Relaxed structures from a DFT study of interstitial H in amorphous In-Ga-Zn oxide (In:Ga:Zn = 1:1:2)

They can include metastable forms and reference structures, such as a clean host or a free molecule. Learned potentials proposed many of the starting structures, and made any amorphous part.

A periodic cell (Ga18HIn18O90Zn36, charge -1), relaxed in HSE06:
163
Lattice="12.8336 0 0 0 12.8336 0 0 0 12.8336" pbc="T T T"
Zn 4.876 7.907 0.043
O 11.457 5.405 0.139
O 3.037 7.163 0.058
O 2.245 12.53 0.099
O 8.093 5.985 0.156
O 7.246 0.115 0.674
O 12.269 12.794 0.848
Zn 5.253 0.308 1.004
Zn 8.102 7.693 1.038
Ga 8.217 1.714 1.13
Zn 3.086 11.028 1.143
O 0.651 7.064 1.211
O 10.124 7.851 1.212
Zn 7.855 11.054 1.159
O 10.002 1.387 1.329
O 3.954 1.838 1.285
O 1.59 9.957 1.345
O 1.104 2.379 1.414
O 9.856 10.73 1.355
Ga 2.243 0.985 1.462
O 5.592 4.58 1.509
Ga 2.257 6.208 1.48
O 4.785 11.426 1.673
In 11.608 6.519 1.929
O 5.398 7.749 1.873
In 10.775 12.442 2.178
Zn 4.177 3.495 2.313
Zn 10.389 9.251 2.538
O 2.63 4.768 2.647
O 7.869 2.27 2.838
Zn 0.752 3.595 2.802
In 6.305 5.982 2.808
O 7.932 7.186 2.9
Zn 1.113 8.786 2.89
O 7.11 10.616 2.946
O 2.608 7.446 3.032
O 2.461 0.084 3.051
O 12.224 5.035 3.238
O 12.027 8.464 3.19
Ga 4.329 8.097 3.299
Ga 5.367 11.009 3.338
O 9.257 12.466 3.63
Zn 1.095 11.855 3.77
O 12.092 12.309 3.796
Zn 6.548 2.926 4.017
O 4.654 2.765 4.113
O 4.27 9.73 4.081
O 9.394 9.406 4.23
Ga 8.414 10.956 4.19
Zn 3.729 0.892 4.301
O 4.865 6.607 4.332
In 9.109 1.551 4.409
O 5.254 12.475 4.429
O 6.993 4.86 4.527
In 2.975 5.701 4.541
Ga 8.439 7.844 4.521
O 1.161 10.073 4.476
O 0.761 3.324 4.728
Zn 11.994 9.517 4.827
Ga 12.641 4.866 5.048
O 9.715 6.557 4.995
Ga 8.734 5.04 5.301
O 9.277 3.349 5.415
O 1.164 6.156 5.36
O 7.238 1.487 5.497
Zn 2.837 9.984 5.498
Ga 11.713 12.577 5.583
O 7.043 7.896 5.69
O 7.645 11.284 5.832
Ga 6.426 12.706 5.814
O 10.404 0.938 5.96
O 3.103 1.467 6.014
O 11.124 10.876 6.065
Zn 1.292 2.149 6.152
O 0.5 0.286 6.28
O 3.908 4.954 6.274
In 6.05 5.975 6.282
O 12.198 8.229 6.316
In 4.465 2.881 6.389
O 2.809 8.223 6.463
O 11.706 5.02 6.598
Zn 10.818 6.784 6.616
Ga 1.068 7.529 6.58
O 2.988 11.471 6.738
Zn 7.925 2.81 6.852
Zn 7.047 9.408 6.91
O 8.032 5.431 6.979
Zn 9.446 11.341 7.222
O 6.196 3.53 7.252
O 5.209 9.802 7.512
Zn 11.914 9.829 7.525
O 5.633 12.749 7.47
Ga 1.466 12.169 7.561
O 1.481 3.427 7.73
O 8.781 9.61 7.715
Zn 10.467 1.559 7.828
Ga 4.165 8.3 7.784
Ga 4.399 11.454 7.909
Zn 2.951 4.716 7.998
O 5.325 6.896 8.019
Zn 12.594 4.182 8.133
O 0.709 10.625 8.124
O 0.765 6.993 8.287
O 8.984 2.824 8.486
O 3.99 3.032 8.55
O 10.09 6.734 8.467
O 10.5 12.471 8.455
In 8.899 4.996 8.809
In 7.443 12.67 8.75
O 11.847 2.415 8.857
O 1.647 0.453 9.035
Zn 2.345 2.26 9.121
O 11.504 9.146 9.282
In 5.818 3.315 9.379
O 3.244 8.477 9.368
In 9.298 8.623 9.401
Ga 1.996 7.184 9.607
O 2.931 5.628 9.677
In 11.831 7.096 9.705
O 3.916 11.606 9.65
Zn 6.194 6.766 9.842
Zn 0.005 1.065 9.932
O 7.071 4.922 9.905
O 12.431 5.103 9.972
Zn 0.237 10.319 9.957
O 6.859 1.556 10.05
O 7.298 8.377 10.061
Ga 10.523 12.214 10.249
Zn 11.446 3.53 10.496
Zn 3.572 9.972 10.597
In 8.679 2.435 10.676
O 9.685 4.305 10.7
O 7.205 11.348 10.673
O 12.32 12.094 10.707
O 9.606 10.657 10.802
H 8.632 10.992 10.834
Zn 3.092 0.051 10.874
O 0.773 7.3 10.995
O 2.493 2.012 11.104
O 10.157 7.598 11.097
O 9.897 0.844 11.189
Ga 6.742 9.639 11.289
O 1.722 10.165 11.287
O 4.982 3.771 11.415
Zn 6.604 0.13 11.526
O 12.454 2.286 11.552
In 3.604 5.407 11.595
O 5.425 6.435 11.649
O 5.004 9.504 11.82
O 4.787 0.42 11.922
Zn 0.214 5.548 11.932
Zn 4.165 2.228 12.123
Zn 9.788 5.82 12.108
Zn 1.256 2.901 12.367
In 6.64 4.701 12.431
In 10.192 9.29 12.448
O 12.197 9.645 12.431
O 7.759 2.836 12.558
O 1.899 4.767 12.637
In 1.19 8.541 12.619
In 0.425 11.435 12.6
Zn 11.253 1.326 12.686
O 7.87 9.403 12.816

A periodic cell (Ga18In18O90Zn36), relaxed in r2SCAN:
162
Lattice="12.8336 0 0 0 12.8336 0 0 0 12.8336" pbc="T T T"
O 7.825 9.386 0.039
O 11.472 5.388 0.149
O 3.045 7.159 0.07
Zn 4.887 7.899 0.068
O 2.255 12.519 0.089
O 8.098 5.958 0.244
O 7.243 0.096 0.67
O 12.292 12.817 0.83
Zn 5.249 0.313 1.007
Ga 8.221 1.689 1.128
Zn 8.079 7.705 1.072
Zn 7.839 11.055 1.134
O 10.114 7.841 1.227
Zn 3.109 11.015 1.159
O 3.945 1.829 1.316
O 0.675 7.087 1.286
O 10.016 1.419 1.389
O 1.086 2.365 1.443
O 1.605 9.967 1.391
O 9.846 10.731 1.401
Ga 2.233 0.97 1.463
O 5.579 4.543 1.506
Ga 2.26 6.162 1.476
O 4.801 11.435 1.698
O 5.434 7.722 1.887
In 11.611 6.5 1.954
In 10.815 12.444 2.18
Zn 4.157 3.487 2.332
Zn 10.415 9.246 2.54
O 2.616 4.737 2.675
Zn 0.759 3.572 2.844
In 6.349 5.939 2.797
O 7.827 2.192 2.852
O 7.941 7.206 2.943
Zn 1.142 8.715 2.893
O 7.114 10.605 2.949
O 2.479 0.04 3.042
O 2.665 7.416 3.068
O 12.04 8.449 3.194
O 12.221 4.999 3.262
Ga 4.388 8.078 3.333
Ga 5.373 11.01 3.367
O 9.318 12.456 3.642
Zn 1.135 11.739 3.681
O 12.16 12.343 3.819
Zn 6.516 2.9 3.99
O 4.631 2.74 4.135
O 4.303 9.714 4.125
Ga 8.449 10.937 4.136
Zn 3.702 0.859 4.32
O 9.456 9.404 4.284
In 9.092 1.505 4.439
O 4.947 6.585 4.381
O 7.076 4.796 4.504
O 1.177 10.023 4.504
O 5.257 12.459 4.504
In 2.993 5.725 4.554
Ga 8.501 7.824 4.551
O 0.718 3.264 4.772
Zn 12.004 9.483 4.819
O 9.794 6.522 4.96
Ga 12.62 4.829 5.079
Ga 8.842 4.978 5.235
O 9.417 3.28 5.412
O 1.149 6.112 5.374
Zn 2.86 9.973 5.536
O 7.239 1.525 5.576
Ga 11.796 12.581 5.599
O 7.191 7.88 5.824
O 7.765 11.351 5.802
Ga 6.481 12.712 5.83
O 10.273 0.663 6.129
O 3.1 1.413 6.051
O 11.207 10.863 6.122
Zn 1.3 2.144 6.21
O 3.86 4.951 6.304
In 6.106 5.889 6.315
O 12.203 8.192 6.294
O 0.475 0.326 6.447
In 4.431 2.89 6.377
O 2.818 8.185 6.462
O 11.681 4.992 6.64
Zn 10.82 6.762 6.635
Ga 1.077 7.485 6.584
Zn 7.92 2.956 6.848
O 3.055 11.499 6.754
O 8.13 5.308 6.934
Zn 7.039 9.39 6.964
Zn 9.523 11.452 6.954
O 6.157 3.628 7.224
O 5.194 9.735 7.511
Zn 12.059 9.756 7.505
Ga 1.545 12.179 7.638
O 5.936 12.508 7.59
O 1.464 3.397 7.794
Ga 4.163 8.226 7.803
Zn 10.346 1.597 7.857
Ga 4.452 11.394 7.947
Zn 2.952 4.688 8.029
O 5.356 6.845 8.036
O 8.416 10.198 8.074
Zn 12.565 4.138 8.159
O 0.78 10.618 8.162
O 0.733 7.023 8.308
O 10.012 6.879 8.437
O 8.957 2.892 8.489
O 3.997 2.96 8.557
O 9.589 12.619 8.696
O 11.772 2.346 8.878
In 8.917 5.076 8.856
In 7.52 12.139 8.935
O 1.667 0.437 9.147
Zn 2.326 2.282 9.21
O 11.488 9.169 9.236
In 5.851 3.226 9.371
O 3.259 8.438 9.397
In 9.291 8.833 9.494
Ga 1.972 7.174 9.63
O 2.877 5.59 9.698
In 11.779 7.106 9.713
O 3.899 11.594 9.651
O 6.968 1.385 9.92
O 7.069 4.89 9.911
Zn 6.202 6.754 9.862
Zn 12.799 1.041 9.958
O 12.387 5.09 9.951
Zn 0.189 10.312 9.976
O 7.295 8.371 10.071
Ga 10.32 12.133 10.422
Zn 11.419 3.527 10.536
In 8.685 2.412 10.648
Zn 3.581 9.961 10.618
O 12.182 12.085 10.603
O 9.673 4.321 10.739
O 6.913 11.36 10.694
Zn 3.081 0.057 10.884
O 9.599 10.524 10.863
O 0.743 7.289 11.017
O 10.159 7.571 11.112
O 2.474 2.058 11.161
O 9.854 0.837 11.33
Ga 6.757 9.631 11.326
O 1.711 10.171 11.271
O 5.003 3.741 11.385
Zn 6.59 0.223 11.539
O 12.448 2.286 11.562
In 3.618 5.393 11.602
O 5.445 6.425 11.666
O 4.994 9.481 11.844
O 4.762 0.463 11.929
Zn 0.204 5.535 11.914
Zn 4.139 2.263 12.174
Zn 9.787 5.848 12.152
Zn 1.23 2.923 12.412
In 6.657 4.683 12.42
O 7.719 2.778 12.532
In 10.194 9.299 12.467
O 12.221 9.64 12.467
In 1.212 8.538 12.643
In 0.425 11.443 12.567
Zn 11.242 1.383 12.732
O 1.892 4.784 12.677
